Relaxed point defects in AgH2F3 (C2/c)

Each is one defect in a periodic cell, named by the atoms that it adds and removes. Nearby atoms may have rearranged, and its site needn't be the most stable one. Unless it was free, the lattice is the bulk crystal's, which may come from another functional.

Cd in place of one Ag atom (Ag15CdF48H32, charge +1), loosely relaxed in r2SCAN:
96
Lattice="-8.0337 -5.9913 -1.2112 8.0337 -5.9913 1.2112 -6.2617 0 9.2223" pbc="T T T"
F -6.389 -6.146 -0.137
H -5.626 -5.453 0.055
Ag -4.69 -8.268 0.431
F -4.655 -4.719 0.4
F -2.03 -9.445 0.632
F -2.199 -3.278 0.643
H -1.533 -2.52 0.652
H -1.49 -8.575 0.826
F -0.513 -1.642 0.785
Cd -0.58 -11.346 0.93
H -3.781 -5.599 0.873
Ag -0.636 -5.232 1.035
F -3.176 -6.379 1.126
F -0.634 -7.7 1.199
F 1.854 -6.302 1.173
H 2.551 -5.581 1.343
H 0.36 -2.491 1.398
H 0.15 -8.592 1.608
F 3.555 -4.769 1.66
F 0.675 -9.486 1.817
Ag 3.262 -8.247 1.821
F 0.935 -3.236 1.762
F -8.299 -5.836 1.934
H 4.465 -5.401 2.218
H -7.516 -6.51 2.277
F 5.237 -6.024 2.617
F -6.611 -7.173 2.732
F -4.039 -8.633 2.799
F -3.994 -2.659 2.811
Ag -6.414 -3.717 2.865
H -5.609 -6.366 3.089
H -3.365 -3.457 3.089
H -3.461 -9.386 3.209
F -4.923 -5.647 3.287
Ag -2.389 -6.716 3.421
F 0.038 -5.596 3.373
H 0.659 -6.39 3.582
F -2.533 -4.282 3.553
Ag -2.577 -0.778 3.726
F -2.634 -10.177 3.816
H -1.522 -3.466 3.853
H -1.626 -9.387 3.984
F -0.91 -8.643 4.002
F 1.547 -7.258 3.976
F -0.852 -2.719 3.994
Ag 1.56 -3.657 4.162
H 2.464 -6.397 4.37
F -9.398 -6.32 4.609
F 3.1 -5.623 4.566
H -8.715 -5.545 4.638
F -7.734 -4.72 4.777
Ag -7.891 -8.234 5.114
F -5.418 -9.316 5.243
F -5.365 -3.372 5.178
H -6.881 -5.55 5.349
H -4.755 -2.585 5.39
H -4.784 -8.538 5.503
Ag -3.845 -5.299 5.631
F -6.301 -6.319 5.692
Ag -3.878 -11.182 5.776
F -1.425 -6.302 5.751
F -3.868 -1.695 5.803
F -3.9 -7.712 5.931
H -0.806 -5.528 5.986
Ag 0.202 -8.231 6.219
H -2.923 -2.555 6.213
H -2.902 -8.476 6.323
F 0.124 -4.684 6.41
F -2.28 -3.315 6.394
F -2.192 -9.181 6.535
H 1.023 -5.518 6.748
F -11.066 -5.671 6.799
F 1.678 -6.311 6.923
H -10.434 -6.449 7.061
F -7.161 -2.76 7.317
F -7.046 -8.633 7.463
F -9.575 -7.294 7.534
Ag -9.537 -3.758 7.594
H -6.509 -3.48 7.629
H -6.509 -9.429 7.763
Ag -5.34 -0.864 7.828
H -8.603 -6.465 7.86
Ag -5.438 -6.698 8.017
F -7.94 -5.705 8.022
F -3.025 -5.651 8.027
F -5.591 -4.265 8.175
F -5.71 -10.355 8.367
H -2.477 -6.403 8.421
H -4.621 -3.479 8.483
H -4.694 -9.482 8.641
F -3.921 -2.731 8.641
Ag -1.434 -3.747 8.693
F -4.05 -8.72 8.753
F -1.644 -7.243 9.068
H -0.668 -6.505 9.253
F 0.084 -5.755 9.33

Cd in place of one Ag atom (Ag15CdF48H32, charge -1), loosely relaxed in r2SCAN:
96
Lattice="-8.0337 -5.9913 -1.2112 8.0337 -5.9913 1.2112 -6.2617 0 9.2223" pbc="T T T"
F -6.252 -6.572 0.154
H -5.705 -5.727 0.37
F -2.485 -9.161 0.481
F -2.438 -3.499 0.503
Ag -4.789 -8.389 0.616
H -1.768 -8.471 0.726
F -4.883 -4.804 0.739
H -1.688 -2.791 0.67
H -3.876 -5.597 1.047
F -0.692 -2.08 0.973
F -0.789 -7.721 1.138
F 1.596 -6.32 1.117
F -3.199 -6.344 1.187
Ag -0.803 -5.31 1.173
Cd -0.824 -11.241 1.262
H 2.283 -5.577 1.252
H 0.176 -8.477 1.538
H 0.2 -2.81 1.468
Ag 3.197 -8.399 1.625
F 3.302 -4.796 1.551
F 0.891 -9.179 1.778
F 0.881 -3.534 1.795
H 4.096 -5.748 1.917
F 4.61 -6.612 2.134
F -7.664 -5.505 2.654
H -7.114 -6.355 2.77
F -3.832 -8.635 2.909
Ag -6.161 -3.676 2.858
F -3.806 -2.652 2.9
F -6.25 -7.305 3.04
H -3.147 -3.418 3.054
Ag -2.175 -0.641 3.227
H -3.274 -9.405 3.304
H -5.312 -6.498 3.364
F -2.198 -4.263 3.367
Ag -2.278 -6.73 3.492
F -4.638 -5.72 3.525
F 0.138 -5.737 3.465
H 0.788 -6.481 3.737
H -1.321 -3.405 3.777
F -2.471 -10.215 3.907
F -0.7 -2.615 4.009
H -1.463 -9.422 4.079
F -0.754 -8.672 4.111
Ag 1.718 -3.758 4.079
F 1.696 -7.279 4.21
H 2.658 -6.432 4.474
F -9.527 -6.308 4.55
F 3.309 -5.655 4.609
H -8.942 -5.533 4.859
F -5.451 -9.216 5.124
Ag -7.937 -8.202 5.129
F -5.47 -3.263 5.216
H -4.8 -8.451 5.337
F -8.104 -4.675 5.427
H -4.793 -2.48 5.381
F -3.89 -7.614 5.74
F -6.413 -6.218 5.75
H -7.125 -5.468 5.656
F -3.863 -1.677 5.677
Ag -3.924 -11.2 5.794
F -1.423 -6.203 5.778
Ag -3.938 -5.176 5.794
H -0.706 -5.467 5.889
F 0.287 -4.683 6.148
H -2.968 -2.487 6.058
H -2.991 -8.445 6.203
Ag 0.148 -8.197 6.334
F -2.321 -3.276 6.291
F -2.347 -9.201 6.445
H 1.132 -5.53 6.714
F -11.181 -5.665 6.929
F 1.728 -6.294 7.034
H -10.531 -6.443 7.09
F -7.124 -8.666 7.393
F -9.581 -7.282 7.391
F -7.156 -2.651 7.427
H -6.443 -9.43 7.492
Ag -9.556 -3.793 7.464
H -6.507 -3.421 7.649
F -5.463 -10.251 7.749
H -8.646 -6.505 7.835
Ag -5.573 -6.725 8.036
F -3.167 -5.724 8.017
F -7.97 -5.773 8.089
F -5.608 -4.259 8.054
H -2.494 -6.509 8.176
H -4.628 -9.415 8.256
H -4.691 -3.385 8.401
Ag -5.794 -0.615 8.376
F -1.57 -7.318 8.491
F -4.042 -8.629 8.578
F -4.058 -2.608 8.586
Ag -1.666 -3.697 8.651
H -0.704 -6.39 8.814
F -0.137 -5.556 8.973

Cd in place of one Ag atom (Ag15CdF48H32, charge +1), relaxed in HSE06:
96
Lattice="-8.0337 -5.9913 -1.2112 8.0337 -5.9913 1.2112 -6.2617 0 9.2223" pbc="T T T"
F -6.374 -6.099 -0.101
H -5.629 -5.401 0.097
Ag -4.67 -8.208 0.433
F -4.668 -4.663 0.435
F -2.016 -9.424 0.636
F -2.198 -3.216 0.637
H -1.53 -2.471 0.652
H -1.473 -8.564 0.813
F -0.501 -1.617 0.792
H -3.791 -5.532 0.895
Cd -0.604 -11.305 0.972
F -3.179 -6.305 1.129
Ag -0.668 -5.189 1.09
F -0.625 -7.68 1.163
F 1.85 -6.243 1.21
H 2.553 -5.534 1.353
H 0.363 -2.449 1.412
H 0.153 -8.561 1.596
F 3.569 -4.734 1.633
F 0.675 -9.44 1.83
Ag 3.278 -8.171 1.804
F 0.943 -3.184 1.768
F -8.28 -5.859 1.94
H 4.467 -5.366 2.186
H -7.519 -6.533 2.318
F 5.237 -5.989 2.579
F -4.027 -8.693 2.755
F -6.651 -7.191 2.817
F -3.975 -2.721 2.804
Ag -6.415 -3.774 2.871
H -3.344 -3.507 3.064
H -3.436 -9.436 3.161
H -5.627 -6.417 3.154
F -4.921 -5.722 3.325
Ag -2.395 -6.784 3.448
F 0.059 -5.668 3.389
F -2.508 -4.332 3.514
H 0.677 -6.453 3.61
Ag -2.553 -0.822 3.678
F -2.617 -10.215 3.761
H -1.516 -3.521 3.831
H -1.618 -9.428 3.967
F -0.907 -8.694 4.022
F 1.555 -7.31 4.019
F -0.848 -2.78 3.978
Ag 1.584 -3.73 4.139
H 2.474 -6.461 4.394
F -9.415 -6.272 4.591
F 3.12 -5.7 4.576
H -8.731 -5.509 4.649
F -7.756 -4.695 4.826
Ag -7.904 -8.185 5.099
F -5.426 -9.274 5.203
F -5.391 -3.313 5.174
H -4.784 -8.503 5.429
H -6.908 -5.514 5.396
H -4.776 -2.534 5.37
Ag -3.87 -11.124 5.749
F -6.321 -6.271 5.736
Ag -3.865 -5.239 5.659
F -3.884 -7.688 5.824
F -1.421 -6.273 5.753
F -3.887 -1.657 5.775
H -0.805 -5.502 5.986
H -2.952 -2.507 6.174
H -2.925 -8.446 6.272
Ag 0.159 -8.195 6.251
F 0.101 -4.66 6.421
F -2.312 -3.264 6.361
F -2.24 -9.156 6.531
F -11.076 -5.72 6.814
H 1.016 -5.478 6.768
F 1.674 -6.249 6.951
H -10.435 -6.481 7.068
F -7.151 -2.818 7.342
F -7.047 -8.685 7.449
F -9.568 -7.311 7.544
Ag -9.538 -3.785 7.56
H -6.495 -3.532 7.649
H -6.506 -9.463 7.77
Ag -5.346 -0.895 7.839
H -8.6 -6.485 7.869
Ag -5.45 -6.742 8.045
F -7.943 -5.731 8.036
F -3.029 -5.703 8.023
F -5.579 -4.301 8.188
F -5.705 -10.365 8.38
H -2.458 -6.441 8.402
H -4.616 -3.513 8.482
H -4.691 -9.497 8.646
Ag -1.427 -3.79 8.647
F -3.925 -2.765 8.631
F -4.042 -8.746 8.743
F -1.616 -7.261 9.028
H -0.645 -6.518 9.235
F 0.102 -5.785 9.329

Cd in place of one Ag atom (Ag15CdF48H32, charge -1), loosely relaxed in HSE06:
96
Lattice="-8.0337 -5.9913 -1.2112 8.0337 -5.9913 1.2112 -6.2617 0 9.2223" pbc="T T T"
F -6.222 -6.496 0.142
F -2.479 -9.079 0.444
H -5.686 -5.657 0.375
F -2.434 -3.452 0.473
Ag -4.777 -8.308 0.598
H -1.76 -8.41 0.702
H -1.694 -2.754 0.672
F -4.881 -4.736 0.762
F -0.716 -2.06 1.028
F -0.783 -7.677 1.137
F 1.604 -6.236 1.106
H -3.879 -5.523 1.061
Cd -0.819 -11.141 1.24
F -3.196 -6.261 1.19
H 2.295 -5.504 1.226
Ag -0.799 -5.25 1.155
F 3.31 -4.734 1.52
H 0.191 -2.762 1.514
H 0.178 -8.411 1.572
Ag 3.196 -8.316 1.656
F 0.899 -9.087 1.836
F 0.885 -3.466 1.83
H 4.094 -5.671 1.912
F 4.599 -6.525 2.15
F -7.675 -5.597 2.654
H -7.111 -6.431 2.751
F -3.833 -8.699 2.873
Ag -6.203 -3.736 2.883
F -3.82 -2.678 2.88
F -6.25 -7.369 3.011
H -3.169 -3.436 3.045
Ag -2.119 -0.649 3.185
H -3.278 -9.45 3.29
H -5.321 -6.566 3.35
F -2.225 -4.278 3.369
Ag -2.278 -6.78 3.493
F -4.662 -5.791 3.522
F 0.121 -5.799 3.459
H 0.787 -6.53 3.714
H -1.363 -3.431 3.79
F -2.483 -10.232 3.918
F -0.743 -2.647 4.021
H -1.482 -9.448 4.094
F -0.777 -8.705 4.13
Ag 1.701 -3.827 4.096
F 1.708 -7.309 4.152
H 2.658 -6.471 4.445
F -9.527 -6.285 4.582
F 3.302 -5.701 4.595
H -8.932 -5.518 4.864
F -5.443 -9.226 5.121
Ag -7.934 -8.179 5.123
F -5.462 -3.256 5.204
H -4.797 -8.468 5.341
F -8.076 -4.66 5.39
H -4.791 -2.481 5.378
H -7.111 -5.452 5.633
F -3.9 -7.638 5.747
F -6.406 -6.197 5.732
F -3.87 -1.688 5.683
Ag -3.923 -11.209 5.799
F -1.426 -6.185 5.786
Ag -3.915 -5.167 5.783
H -0.72 -5.449 5.9
H -2.978 -2.484 6.068
H -2.993 -8.441 6.204
F 0.264 -4.666 6.154
Ag 0.14 -8.17 6.35
F -2.331 -3.263 6.303
F -2.337 -9.178 6.452
H 1.116 -5.512 6.7
F -11.17 -5.698 6.935
F 1.716 -6.27 6.999
H -10.528 -6.471 7.106
F -7.1 -8.697 7.371
F -9.596 -7.304 7.432
Ag -9.535 -3.83 7.45
F -7.115 -2.663 7.431
H -6.421 -9.452 7.484
H -6.479 -3.433 7.662
F -5.449 -10.256 7.751
H -8.652 -6.541 7.838
Ag -5.564 -6.767 8.031
F -3.167 -5.783 7.998
F -7.968 -5.817 8.075
F -5.604 -4.267 8.086
H -2.501 -6.554 8.185
H -4.618 -9.447 8.284
H -4.68 -3.406 8.415
Ag -5.802 -0.64 8.384
F -1.586 -7.353 8.546
F -4.032 -8.678 8.62
Ag -1.64 -3.747 8.619
F -4.048 -2.637 8.592
H -0.718 -6.435 8.823
F -0.135 -5.612 8.952

Cd in place of one Ag atom (Ag15CdF48H32, atomic moments summing to 0.6 μB), relaxed in HSE06:
96
Lattice="-8.0337 -5.9913 -1.2112 8.0337 -5.9913 1.2112 -6.2617 0 9.2223" pbc="T T T"
F -6.106 -6.358 0.264
H -5.46 -5.567 0.327
Ag -4.589 -8.267 0.451
F -4.538 -4.699 0.508
F -2.051 -9.403 0.685
F -2.259 -3.3 0.662
H -1.434 -8.6 0.762
Cd -0.501 -11.405 0.901
H -1.565 -2.589 0.869
F -0.487 -7.735 0.976
H -3.626 -5.495 0.971
Ag -0.623 -5.221 1.076
F -2.973 -6.237 1.23
F -0.584 -1.826 1.23
F 1.855 -6.267 1.322
H 2.567 -5.553 1.409
H 0.317 -8.582 1.457
F 3.59 -4.763 1.611
H 0.345 -2.608 1.612
F 0.879 -9.403 1.756
Ag 3.31 -8.216 1.757
F 1.03 -3.345 1.836
F -8.248 -5.727 2.029
H 4.505 -5.432 2.143
H -7.582 -6.444 2.427
F 5.24 -6.079 2.51
F -4.021 -8.716 2.744
F -4.032 -2.694 2.829
Ag -6.452 -3.785 2.869
F -6.763 -7.176 3.003
H -3.425 -3.48 3.126
H -3.446 -9.467 3.157
H -5.702 -6.436 3.209
F -4.964 -5.75 3.304
F -0.103 -5.796 3.381
Ag -2.463 -6.807 3.543
H 0.563 -6.527 3.65
F -2.608 -4.308 3.621
Ag -2.532 -0.796 3.645
F -2.661 -10.249 3.783
H -1.612 -9.486 3.935
H -1.592 -3.513 3.876
F -0.894 -8.77 3.969
F -0.902 -2.785 3.978
F 1.46 -7.321 4.122
Ag 1.566 -3.779 4.116
H 2.428 -6.494 4.398
F 3.11 -5.753 4.524
F -9.446 -6.221 4.646
H -8.75 -5.476 4.728
F -7.761 -4.679 4.928
F -5.47 -9.109 5.062
Ag -7.93 -8.144 5.092
F -5.419 -3.26 5.221
H -4.75 -8.417 5.258
H -4.785 -2.492 5.41
H -6.868 -5.458 5.476
F -3.757 -7.671 5.616
Ag -3.862 -5.186 5.697
Ag -3.936 -11.123 5.771
F -6.223 -6.174 5.801
F -3.856 -1.647 5.777
F -1.403 -6.224 5.863
H -0.721 -5.473 5.95
H -2.874 -8.454 6.16
F 0.264 -4.661 6.173
H -2.945 -2.468 6.192
Ag 0.15 -8.188 6.293
F -2.283 -3.218 6.401
F -2.223 -9.167 6.488
H 1.111 -5.512 6.66
F 1.717 -6.291 6.923
F -11.106 -5.69 6.897
H -10.495 -6.46 7.157
F -7.145 -8.701 7.347
H -6.405 -9.406 7.409
F -7.2 -2.742 7.407
F -5.385 -10.164 7.627
F -9.619 -7.308 7.621
Ag -9.563 -3.77 7.568
H -6.556 -3.468 7.718
H -8.645 -6.481 7.871
F -3.21 -5.764 8.019
F -7.979 -5.722 7.976
Ag -5.473 -0.743 8.041
Ag -5.553 -6.75 8.118
H -4.576 -9.375 8.248
F -5.663 -4.26 8.237
H -2.59 -6.494 8.361
H -4.68 -3.461 8.49
F -3.982 -2.725 8.598
F -4.006 -8.636 8.656
Ag -1.521 -3.77 8.667
F -1.702 -7.275 8.922
H -0.749 -6.439 9.02
F -0.086 -5.654 9.03

O in place of one F atom (Ag16F47H32O, charge -1), loosely relaxed in r2SCAN:
96
Lattice="-8.0337 -5.9913 -1.2112 8.0337 -5.9913 1.2112 -6.2617 0 9.2223" pbc="T T T"
F -6.254 -6.412 -0.001
H -5.655 -5.598 0.077
F -4.687 -4.701 0.295
F -2.415 -9.396 0.428
Ag -4.592 -8.311 0.413
F -2.281 -3.276 0.626
H -1.5 -8.173 0.794
H -3.847 -5.523 0.802
H -1.684 -2.457 0.8
Ag -0.786 -10.976 1.146
F -3.252 -6.307 1.105
O -0.788 -7.567 1.16
F 1.686 -6.309 1.201
Ag -0.784 -5.204 1.154
F -0.786 -1.575 1.155
H -0.071 -8.173 1.516
H 2.281 -5.523 1.505
H 0.115 -2.456 1.504
F 0.715 -3.274 1.675
F 0.85 -9.392 1.87
Ag 3.034 -8.305 1.889
F 3.119 -4.7 2.008
F -8 -5.778 2.204
H 4.089 -5.598 2.227
F 4.689 -6.41 2.304
H -7.34 -6.501 2.504
Ag -6.432 -3.781 2.837
F -3.863 -8.62 2.853
F -3.869 -2.686 2.887
F -6.434 -7.277 3.033
H -3.245 -9.405 3.079
H -3.265 -3.478 3.122
Ag -2.161 -6.75 3.277
H -5.466 -6.43 3.31
F -4.81 -5.661 3.446
Ag -2.296 -0.758 3.36
F -2.363 -10.268 3.518
F 0.239 -5.55 3.535
F -2.376 -4.339 3.552
H 0.83 -6.367 3.761
H -1.454 -9.459 3.923
Ag 1.786 -3.683 3.949
H -1.432 -3.513 3.885
F -0.773 -2.739 4.048
F 1.675 -7.259 4.149
F -0.805 -8.686 4.159
H 2.634 -6.48 4.526
F -9.473 -6.336 4.523
F 3.328 -5.742 4.718
H -8.796 -5.576 4.684
F -7.84 -4.756 4.998
F -5.461 -9.335 5.093
Ag -7.899 -8.269 5.102
F -5.488 -3.315 5.117
H -4.812 -8.562 5.34
H -4.831 -2.555 5.347
H -6.956 -5.554 5.53
F -1.492 -6.302 5.684
Ag -3.915 -11.266 5.762
F -3.909 -7.752 5.751
F -6.326 -6.298 5.848
Ag -3.913 -5.273 5.76
F -3.912 -1.738 5.761
H -0.866 -5.555 6.003
H -3.013 -8.562 6.174
H -2.999 -2.559 6.174
F -2.368 -9.336 6.43
Ag 0.078 -8.267 6.44
F -2.343 -3.322 6.403
F 0.015 -4.752 6.534
F -11.146 -5.74 6.811
H 0.972 -5.576 6.845
H -10.454 -6.481 7
F 1.648 -6.336 7.002
F -7.015 -8.684 7.365
F -9.496 -7.262 7.373
F -7.051 -2.737 7.479
H -6.367 -9.458 7.597
Ag -9.61 -3.686 7.577
H -6.39 -3.511 7.641
H -8.652 -6.369 7.766
F -5.457 -10.271 7.996
F -8.064 -5.551 7.994
F -5.446 -4.337 7.969
F -3.017 -5.664 8.081
H -2.363 -6.433 8.223
Ag -5.536 -0.757 8.163
Ag -5.669 -6.748 8.253
H -4.579 -9.404 8.438
H -4.556 -3.478 8.399
F -1.396 -7.28 8.507
F -3.951 -2.687 8.637
F -3.964 -8.618 8.666
Ag -1.39 -3.784 8.685
H -0.485 -6.504 9.03
F 0.179 -5.784 9.323

O in place of one F atom (Ag16F47H32O, atomic moments summing to 1 μB), loosely relaxed in r2SCAN:
96
Lattice="-8.0337 -5.9913 -1.2112 8.0337 -5.9913 1.2112 -6.2617 0 9.2223" pbc="T T T"
F -6.069 -6.256 0.117
H -5.393 -5.5 0.158
F -4.387 -4.651 0.323
Ag -4.443 -8.247 0.374
F -2.002 -9.279 0.685
F -2.029 -3.225 0.706
H -1.342 -8.405 0.765
H -1.373 -2.442 0.767
F -0.516 -7.568 0.943
H -3.566 -5.497 0.873
F -0.385 -1.588 0.943
Ag -0.279 -10.983 1.089
Ag -0.585 -5.157 1.061
F -2.996 -6.285 1.199
F 1.812 -6.164 1.306
H 2.572 -5.466 1.321
F 3.658 -4.774 1.472
H 0.482 -2.419 1.495
H 0.466 -8.655 1.804
F 1.087 -3.178 1.828
O 1.055 -9.438 1.943
Ag 2.938 -8.276 1.881
H 4.315 -5.781 1.954
F -8.375 -5.859 2.074
F 4.679 -6.693 2.275
H -7.696 -6.54 2.49
F -4.245 -8.75 2.723
F -4.165 -2.735 2.815
Ag -6.673 -3.825 2.93
H -3.617 -9.495 3.065
F -6.828 -7.243 3.09
H -5.761 -6.47 3.25
H -3.56 -3.526 3.157
F -5.026 -5.775 3.316
F -0.137 -5.602 3.441
Ag -2.601 -6.777 3.543
Ag -2.641 -0.81 3.473
F -2.751 -10.285 3.619
F -2.749 -4.322 3.682
H -1.775 -9.455 3.848
H 0.439 -6.393 3.756
H -1.705 -3.51 3.876
F -1.013 -2.776 3.942
F -1.099 -8.69 3.955
Ag 1.406 -3.734 4.215
F 1.277 -7.257 4.259
H 2.288 -6.452 4.483
F -9.53 -6.323 4.57
F 2.995 -5.719 4.555
H -8.841 -5.579 4.663
F -7.83 -4.759 4.903
Ag -8.005 -8.24 5.148
F -5.502 -3.374 5.122
F -5.476 -9.362 5.194
H -4.837 -2.607 5.295
H -4.804 -8.596 5.358
H -6.945 -5.569 5.474
F -3.902 -1.772 5.638
Ag -3.925 -11.28 5.721
F -3.852 -7.778 5.673
F -6.33 -6.303 5.821
F -1.468 -6.322 5.769
Ag -3.962 -5.294 5.758
H -0.86 -5.559 6.064
H -2.977 -2.575 6.135
H -2.929 -8.584 6.176
Ag 0.062 -8.25 6.36
F -2.326 -3.305 6.424
F -2.29 -9.319 6.479
F 0.034 -4.72 6.56
F -11.128 -5.735 6.804
H 1.01 -5.523 6.9
H -10.437 -6.451 7.021
F 1.695 -6.264 7.074
F -7.015 -8.647 7.413
F -9.461 -7.24 7.45
F -7.012 -2.712 7.389
Ag -9.445 -3.583 7.6
H -6.354 -3.462 7.612
H -6.357 -9.382 7.663
H -8.576 -6.342 7.797
F -3.04 -5.729 8.021
F -7.968 -5.538 7.985
F -5.409 -4.272 8.034
F -5.41 -10.185 8.123
Ag -5.41 -0.748 8.108
Ag -5.497 -6.701 8.168
H -2.308 -6.416 8.194
H -4.491 -3.425 8.42
H -4.499 -9.346 8.491
F -1.276 -7.173 8.537
F -3.862 -2.645 8.634
F -3.851 -8.566 8.698
Ag -1.33 -3.756 8.713
H -0.438 -6.401 9.115
F 0.187 -5.652 9.488
